Relaxed surfaces of Co3Ge2Sb (P6/mmm)

Miller indices refer to the conventional cell with roughly a = 8.9 Å, c = 7.6 Å. A slab's termination, or an adsorbate's site, needn't be the most stable one. Unless it was free, the lattice is the bulk crystal's, which may come from another functional.

A (11-20) slab (36 Co, 24 Ge and 12 Sb atoms), relaxed in r2SCAN with the first 36 atoms held:
72
Lattice="7.5354 0 0 0 15.3532 0 0 0 21.7869" pbc="T T F"
Ge 0 0 6.075
Ge 3.768 5.142 6.08
Ge 3.768 10.211 6.08
Ge 3.768 0 6.311
Ge 0 5.102 6.313
Ge 0 10.251 6.313
Co 1.857 1.231 6.812
Co 5.678 1.231 6.812
Co 1.926 3.884 6.809
Co 5.61 3.884 6.809
Co 1.874 6.351 6.815
Co 5.662 6.351 6.815
Co 1.874 9.002 6.815
Co 5.662 9.002 6.815
Co 1.926 11.469 6.809
Co 5.61 11.469 6.809
Co 1.857 14.122 6.812
Co 5.678 14.122 6.812
Ge 3.768 7.677 7.199
Ge 0 2.612 7.316
Ge 0 12.741 7.316
Ge 3.768 2.498 7.368
Ge 3.768 12.855 7.368
Ge 0 7.677 7.455
Sb 1.427 0 8.965
Sb 6.109 0 8.965
Co 1.837 2.562 8.965
Co 5.699 2.562 8.965
Sb 2.318 5.118 8.965
Sb 5.217 5.118 8.965
Co 1.975 7.677 8.965
Co 5.561 7.677 8.965
Sb 2.318 10.235 8.965
Sb 5.217 10.235 8.965
Co 1.837 12.791 8.965
Co 5.699 12.791 8.965
Ge 0 7.677 10.307
Ge 3.768 2.434 10.372
Ge 3.768 12.919 10.372
Ge 0 2.666 10.492
Ge 0 12.688 10.492
Ge 3.768 7.677 10.578
Co 1.83 1.284 11.171
Co 5.705 1.284 11.171
Co 1.982 3.829 11.177
Co 5.553 3.829 11.177
Co 1.831 6.402 11.163
Co 5.705 6.402 11.163
Co 1.831 8.951 11.163
Co 5.705 8.951 11.163
Co 1.982 11.524 11.177
Co 5.553 11.524 11.177
Co 1.83 14.069 11.171
Co 5.705 14.069 11.171
Ge 3.768 0 11.766
Ge 0 5.026 11.879
Ge 0 10.327 11.879
Ge 3.768 5.234 12.068
Ge 3.768 10.119 12.068
Ge 0 0 12.165
Co 2.023 0 13.301
Co 5.513 0 13.301
Co 1.828 5.127 13.31
Co 5.707 5.127 13.31
Co 1.828 10.226 13.31
Co 5.707 10.226 13.31
Sb 2.256 2.569 13.479
Sb 5.28 2.569 13.479
Sb 1.496 7.677 13.482
Sb 6.039 7.677 13.482
Sb 2.256 12.784 13.479
Sb 5.28 12.784 13.479

A (11-20) slab (36 Co, 24 Ge and 12 Sb atoms), relaxed in r2SCAN with the first 36 atoms held:
72
Lattice="7.5354 0 0 0 15.3532 0 0 0 21.7869" pbc="T T F"
Sb 2.254 2.568 5.803
Sb 5.282 2.568 5.803
Sb 1.497 7.677 5.797
Sb 6.038 7.677 5.797
Sb 2.254 12.785 5.803
Sb 5.282 12.785 5.803
Co 2.02 0 5.973
Co 5.516 0 5.973
Co 1.829 5.122 5.965
Co 5.706 5.122 5.965
Co 1.829 10.231 5.965
Co 5.706 10.231 5.965
Ge 0 0 7.116
Ge 3.768 5.228 7.213
Ge 3.768 10.125 7.213
Ge 0 5.03 7.397
Ge 0 10.323 7.397
Ge 3.768 0 7.509
Co 1.837 1.281 8.103
Co 5.699 1.281 8.103
Co 1.975 3.838 8.106
Co 5.561 3.838 8.106
Co 1.837 6.395 8.109
Co 5.699 6.395 8.109
Co 1.837 8.958 8.109
Co 5.699 8.958 8.109
Co 1.975 11.515 8.106
Co 5.561 11.515 8.106
Co 1.837 14.072 8.103
Co 5.699 14.072 8.103
Ge 3.768 7.677 8.704
Ge 0 2.663 8.785
Ge 0 12.69 8.785
Ge 3.768 2.437 8.915
Ge 3.768 12.916 8.915
Ge 0 7.677 8.965
Sb 1.424 0 10.263
Sb 6.112 0 10.263
Sb 2.326 5.121 10.27
Sb 5.209 5.121 10.27
Sb 2.326 10.233 10.27
Sb 5.209 10.233 10.27
Co 1.85 2.562 10.355
Co 5.686 2.562 10.355
Co 1.967 7.677 10.355
Co 5.569 7.677 10.355
Co 1.85 12.791 10.355
Co 5.686 12.791 10.355
Ge 0 7.677 11.846
Ge 3.768 2.502 11.928
Ge 3.768 12.851 11.928
Ge 0 2.611 11.967
Ge 0 12.742 11.967
Ge 3.768 7.677 12.081
Co 1.855 1.22 12.455
Co 5.681 1.22 12.455
Co 1.925 3.895 12.46
Co 5.611 3.895 12.46
Co 1.88 6.341 12.457
Co 5.656 6.341 12.457
Co 1.88 9.012 12.457
Co 5.656 9.012 12.457
Co 1.925 11.458 12.46
Co 5.611 11.458 12.46
Co 1.855 14.133 12.455
Co 5.681 14.133 12.455
Ge 3.768 0 12.952
Ge 0 5.106 12.953
Ge 0 10.247 12.953
Ge 0 0 13.191
Ge 3.768 5.137 13.193
Ge 3.768 10.216 13.193

A (11-20) slab with H added as an adsorbate (36 Co, 24 Ge, 1 H and 12 Sb atoms), relaxed in r2SCAN with the first 36 atoms held:
73
Lattice="7.5354 0 0 0 15.3532 0 0 0 21.7869" pbc="T T F"
Sb 2.254 2.568 5.803
Sb 5.282 2.568 5.803
Sb 1.497 7.677 5.797
Sb 6.038 7.677 5.797
Sb 2.254 12.785 5.803
Sb 5.282 12.785 5.803
Co 2.02 0 5.973
Co 5.516 0 5.973
Co 1.829 5.122 5.965
Co 5.706 5.122 5.965
Co 1.829 10.231 5.965
Co 5.706 10.231 5.965
Ge 0 0 7.116
Ge 3.768 5.228 7.213
Ge 3.768 10.125 7.213
Ge 0 5.03 7.397
Ge 0 10.323 7.397
Ge 3.768 0 7.509
Co 1.837 1.281 8.103
Co 5.699 1.281 8.103
Co 1.975 3.838 8.106
Co 5.561 3.838 8.106
Co 1.837 6.395 8.109
Co 5.699 6.395 8.109
Co 1.837 8.958 8.109
Co 5.699 8.958 8.109
Co 1.975 11.515 8.106
Co 5.561 11.515 8.106
Co 1.837 14.072 8.103
Co 5.699 14.072 8.103
Ge 3.768 7.677 8.704
Ge 0 2.663 8.785
Ge 0 12.69 8.785
Ge 3.768 2.437 8.915
Ge 3.768 12.916 8.915
Ge 0 7.677 8.965
Sb 6.112 0.003 10.262
Sb 2.329 5.12 10.265
Sb 5.21 5.121 10.27
Sb 2.321 10.243 10.281
Sb 5.208 10.229 10.269
Co 5.685 12.79 10.325
Sb 1.428 15.343 10.274
Co 1.849 2.56 10.354
Co 5.687 2.562 10.354
Co 1.964 7.679 10.353
Co 5.569 7.677 10.353
Co 1.853 12.791 10.363
Ge 3.785 12.859 11.844
Ge 3.768 2.491 11.934
Ge 7.535 7.689 11.853
Ge 7.518 12.732 11.88
Ge 7.532 2.598 11.979
Ge 3.77 7.688 12.086
Co 1.856 1.196 12.445
Co 1.881 6.345 12.449
Co 1.879 9.036 12.447
Co 5.61 11.464 12.436
Co 5.681 14.124 12.432
Co 5.675 1.215 12.458
Co 1.923 3.892 12.451
Co 5.61 3.893 12.457
Co 5.656 6.344 12.454
Co 5.662 9.018 12.459
Co 1.926 11.51 12.584
Co 1.854 14.078 12.582
Ge -0.001 5.107 12.945
Ge 7.533 10.267 12.984
Ge 3.771 15.333 12.981
Ge 3.767 5.136 13.181
Ge 3.778 10.23 13.195
Ge 7.526 15.338 13.193
H 1.905 12.796 13.605

A (11-20) slab with H added as an adsorbate (36 Co, 24 Ge, 1 H and 12 Sb atoms), relaxed in r2SCAN with the first 36 atoms held:
73
Lattice="7.5354 0 0 0 15.3532 0 0 0 21.7869" pbc="T T F"
Ge 0 0 6.075
Ge 3.768 5.142 6.08
Ge 3.768 10.211 6.08
Ge 3.768 0 6.311
Ge 0 5.102 6.313
Ge 0 10.251 6.313
Co 1.857 1.231 6.812
Co 5.678 1.231 6.812
Co 1.926 3.884 6.809
Co 5.61 3.884 6.809
Co 1.874 6.351 6.815
Co 5.662 6.351 6.815
Co 1.874 9.002 6.815
Co 5.662 9.002 6.815
Co 1.926 11.469 6.809
Co 5.61 11.469 6.809
Co 1.857 14.122 6.812
Co 5.678 14.122 6.812
Ge 3.768 7.677 7.199
Ge 0 2.612 7.316
Ge 0 12.741 7.316
Ge 3.768 2.498 7.368
Ge 3.768 12.855 7.368
Ge 0 7.677 7.455
Sb 1.427 0 8.965
Sb 6.109 0 8.965
Co 1.837 2.562 8.965
Co 5.699 2.562 8.965
Sb 2.318 5.118 8.965
Sb 5.217 5.118 8.965
Co 1.975 7.677 8.965
Co 5.561 7.677 8.965
Sb 2.318 10.235 8.965
Sb 5.217 10.235 8.965
Co 1.837 12.791 8.965
Co 5.699 12.791 8.965
Ge 0 7.683 10.315
Ge 3.768 2.43 10.372
Ge 3.768 12.931 10.37
Ge 0 2.664 10.495
Ge 0 12.699 10.494
Ge 3.768 7.67 10.594
Co 1.831 1.285 11.168
Co 5.704 1.285 11.168
Co 1.986 3.826 11.173
Co 5.55 3.826 11.173
Co 1.825 6.392 11.155
Co 5.711 6.392 11.155
Co 1.87 8.95 11.174
Co 5.666 8.95 11.174
Co 2.016 11.523 11.182
Co 5.519 11.523 11.182
Co 1.825 14.076 11.16
Co 5.71 14.076 11.16
Ge 0 10.31 11.657
Ge 3.768 15.352 11.769
Ge 0 5.016 11.889
Ge 3.768 5.235 12.064
Ge 0 0.002 12.174
Ge 3.768 10.122 12.27
Co 1.836 5.097 13.306
Co 5.699 5.097 13.306
Co 1.568 10.255 13.321
Co 5.967 10.255 13.321
Co 2.021 15.351 13.298
Co 5.515 15.351 13.298
Sb 2.26 2.558 13.476
Sb 5.275 2.558 13.476
Sb 1.454 7.655 13.456
Sb 6.082 7.655 13.456
Sb 2.253 12.788 13.457
Sb 5.283 12.788 13.457
H 0 10.375 14.031

A (11-20) slab with H added as an adsorbate (36 Co, 24 Ge, 1 H and 12 Sb atoms), relaxed in r2SCAN with the first 36 atoms held:
73
Lattice="7.5354 0 0 0 15.3532 0 0 0 21.7869" pbc="T T F"
Ge 0 0 6.075
Ge 3.768 5.142 6.08
Ge 3.768 10.211 6.08
Ge 3.768 0 6.311
Ge 0 5.102 6.313
Ge 0 10.251 6.313
Co 1.857 1.231 6.812
Co 5.678 1.231 6.812
Co 1.926 3.884 6.809
Co 5.61 3.884 6.809
Co 1.874 6.351 6.815
Co 5.662 6.351 6.815
Co 1.874 9.002 6.815
Co 5.662 9.002 6.815
Co 1.926 11.469 6.809
Co 5.61 11.469 6.809
Co 1.857 14.122 6.812
Co 5.678 14.122 6.812
Ge 3.768 7.677 7.199
Ge 0 2.612 7.316
Ge 0 12.741 7.316
Ge 3.768 2.498 7.368
Ge 3.768 12.855 7.368
Ge 0 7.677 7.455
Sb 1.427 0 8.965
Sb 6.109 0 8.965
Co 1.837 2.562 8.965
Co 5.699 2.562 8.965
Sb 2.318 5.118 8.965
Sb 5.217 5.118 8.965
Co 1.975 7.677 8.965
Co 5.561 7.677 8.965
Sb 2.318 10.235 8.965
Sb 5.217 10.235 8.965
Co 1.837 12.791 8.965
Co 5.699 12.791 8.965
Ge 0 7.676 10.304
Ge 3.769 2.432 10.375
Ge 3.769 12.922 10.372
Ge 0 2.668 10.498
Ge 0 12.685 10.496
Ge 3.769 7.676 10.583
Co 5.707 6.394 11.147
Co 1.832 1.283 11.169
Co 5.707 1.284 11.176
Co 1.985 3.83 11.176
Co 5.552 3.829 11.182
Co 1.824 6.405 11.161
Co 1.83 8.954 11.163
Co 5.71 8.951 11.162
Co 1.986 11.521 11.177
Co 5.547 11.522 11.173
Co 1.834 14.065 11.168
Co 5.709 14.074 11.156
Ge 3.771 15.351 11.774
Ge 7.535 5.026 11.891
Ge 7.533 10.332 11.886
Ge 3.766 5.241 12.065
Ge 3.772 10.111 12.081
Ge 0.006 15.349 12.17
Co 2.025 0.008 13.301
Co 1.834 5.115 13.31
Co 5.697 5.154 13.307
Co 1.824 10.23 13.314
Co 5.71 10.234 13.347
Co 5.526 15.325 13.299
Sb 2.27 2.569 13.477
Sb 5.277 2.565 13.476
Sb 1.496 7.667 13.473
Sb 6.063 7.706 13.464
Sb 2.257 12.794 13.472
Sb 5.262 12.757 13.462
H 5.758 10.235 14.841

A (11-20) slab with Cl added as an adsorbate (1 Cl, 36 Co, 24 Ge and 12 Sb atoms), relaxed in r2SCAN with the first 36 atoms held:
73
Lattice="7.5354 0 0 0 15.3532 0 0 0 21.7869" pbc="T T F"
Ge 0 0 6.075
Ge 3.768 5.142 6.08
Ge 3.768 10.211 6.08
Ge 3.768 0 6.311
Ge 0 5.102 6.313
Ge 0 10.251 6.313
Co 1.857 1.231 6.812
Co 5.678 1.231 6.812
Co 1.926 3.884 6.809
Co 5.61 3.884 6.809
Co 1.874 6.351 6.815
Co 5.662 6.351 6.815
Co 1.874 9.002 6.815
Co 5.662 9.002 6.815
Co 1.926 11.469 6.809
Co 5.61 11.469 6.809
Co 1.857 14.122 6.812
Co 5.678 14.122 6.812
Ge 3.768 7.677 7.199
Ge 0 2.612 7.316
Ge 0 12.741 7.316
Ge 3.768 2.498 7.368
Ge 3.768 12.855 7.368
Ge 0 7.677 7.455
Sb 1.427 0 8.965
Sb 6.109 0 8.965
Co 1.837 2.562 8.965
Co 5.699 2.562 8.965
Sb 2.318 5.118 8.965
Sb 5.217 5.118 8.965
Co 1.975 7.677 8.965
Co 5.561 7.677 8.965
Sb 2.318 10.235 8.965
Sb 5.217 10.235 8.965
Co 1.837 12.791 8.965
Co 5.699 12.791 8.965
Ge 0 7.668 10.316
Ge 3.768 2.455 10.439
Ge 0 2.699 10.429
Ge 3.768 12.925 10.368
Ge 0 12.691 10.499
Ge 3.768 7.69 10.58
Co 1.77 1.287 11.192
Co 5.765 1.287 11.192
Co 1.958 3.847 11.157
Co 5.577 3.847 11.157
Co 1.875 6.413 11.165
Co 5.66 6.413 11.165
Co 1.828 8.954 11.157
Co 5.707 8.954 11.157
Co 1.99 11.518 11.161
Co 5.546 11.518 11.161
Co 1.837 14.076 11.189
Co 5.698 14.076 11.189
Ge 3.768 0.054 11.688
Ge 0 5.109 11.768
Ge 0 10.333 11.863
Ge 3.768 5.15 12.148
Ge 3.768 10.113 12.079
Ge 0 15.252 12.261
Co 1.755 5.141 13.293
Co 5.78 5.141 13.293
Co 1.808 10.213 13.3
Co 5.727 10.213 13.3
Co 2.141 0.024 13.364
Co 5.394 0.024 13.364
Sb 1.506 2.589 13.44
Sb 6.029 2.589 13.44
Sb 2.288 12.754 13.444
Sb 5.248 12.754 13.444
Sb 1.497 7.683 13.482
Sb 6.038 7.683 13.482
Cl 3.768 0.182 14.97

A (11-20) slab with Cl added as an adsorbate (1 Cl, 36 Co, 24 Ge and 12 Sb atoms), relaxed in r2SCAN with the first 36 atoms held:
73
Lattice="7.5354 0 0 0 15.3532 0 0 0 21.7869" pbc="T T F"
Ge 0 0 6.075
Ge 3.768 5.142 6.08
Ge 3.768 10.211 6.08
Ge 3.768 0 6.311
Ge 0 5.102 6.313
Ge 0 10.251 6.313
Co 1.857 1.231 6.812
Co 5.678 1.231 6.812
Co 1.926 3.884 6.809
Co 5.61 3.884 6.809
Co 1.874 6.351 6.815
Co 5.662 6.351 6.815
Co 1.874 9.002 6.815
Co 5.662 9.002 6.815
Co 1.926 11.469 6.809
Co 5.61 11.469 6.809
Co 1.857 14.122 6.812
Co 5.678 14.122 6.812
Ge 3.768 7.677 7.199
Ge 0 2.612 7.316
Ge 0 12.741 7.316
Ge 3.768 2.498 7.368
Ge 3.768 12.855 7.368
Ge 0 7.677 7.455
Sb 1.427 0 8.965
Sb 6.109 0 8.965
Co 1.837 2.562 8.965
Co 5.699 2.562 8.965
Sb 2.318 5.118 8.965
Sb 5.217 5.118 8.965
Co 1.975 7.677 8.965
Co 5.561 7.677 8.965
Sb 2.318 10.235 8.965
Sb 5.217 10.235 8.965
Co 1.837 12.791 8.965
Co 5.699 12.791 8.965
Ge 0 7.692 10.314
Ge 3.768 2.434 10.368
Ge 3.768 12.931 10.363
Ge 0 2.664 10.49
Ge 0 12.696 10.497
Ge 3.768 7.662 10.588
Co 1.817 6.39 11.148
Co 5.719 6.39 11.149
Co 1.831 1.288 11.166
Co 5.704 1.288 11.166
Co 1.982 3.824 11.17
Co 5.553 3.824 11.17
Co 1.873 8.951 11.186
Co 5.663 8.951 11.185
Co 2.013 11.519 11.194
Co 5.522 11.519 11.194
Co 1.831 14.078 11.154
Co 5.705 14.078 11.154
Ge 0 10.305 11.693
Ge 3.768 0.005 11.763
Ge 0 5.011 11.898
Ge 3.768 5.231 12.048
Ge 0 0.004 12.159
Ge 3.767 10.116 12.241
Co 2.016 0.015 13.292
Co 5.52 0.016 13.292
Co 1.848 5.093 13.302
Co 5.687 5.093 13.302
Sb 1.469 7.634 13.441
Sb 6.066 7.634 13.441
Co 1.633 10.253 13.364
Co 5.901 10.253 13.364
Sb 2.274 12.818 13.439
Sb 5.261 12.819 13.439
Sb 2.258 2.562 13.482
Sb 5.277 2.562 13.482
Cl 7.535 10.415 14.966
